Relaxed crystal structures

CaSnS2 (P4/mmm), relaxed in r2SCAN+rVV10:
{"group": "P4/mmm", "cell": {"a": 4.054, "c": 5.73}, "sites": [["Sn", "1a", 0, 0, 0], ["Ca", "1d", 0.5, 0.5, 0.5], ["S", "1c", 0.5, 0.5, 0], ["S", "1b", 0, 0, 0.5]]}

CaSnS2 (I41/amd), relaxed in r2SCAN+rVV10:
{"group": "I4_1/amd", "origin": 1, "cell": {"a": 5.732, "c": 11.537}, "sites": [["Sn", "4a", 0, 0, 0], ["Ca", "4b", 0, 0, 0.5], ["S", "8e", 0, 0, 0.2545]]}

CaSnS2 (Pm), relaxed in r2SCAN+rVV10:
{"group": "Pm", "cell": {"a": 4.061, "b": 4.055, "c": 5.752, "beta": 90.13}, "sites": [["Sn", "1a", 0.024, 0, 0.015], ["Ca", "1b", 0.5158, 0.5, 0.5057], ["S", "1b", 0.5004, 0.5, 1.0079], ["S", "1a", 1.0171, 0, 0.4912]]}

MgSnS2 (I41/amd), relaxed in r2SCAN+rVV10:
{"group": "I4_1/amd", "origin": 1, "cell": {"a": 5.586, "c": 10.893}, "sites": [["Sn", "4a", 0, 0, 0], ["Mg", "4b", 0, 0, 0.5], ["S", "8e", 0, 0, 0.2661]]}
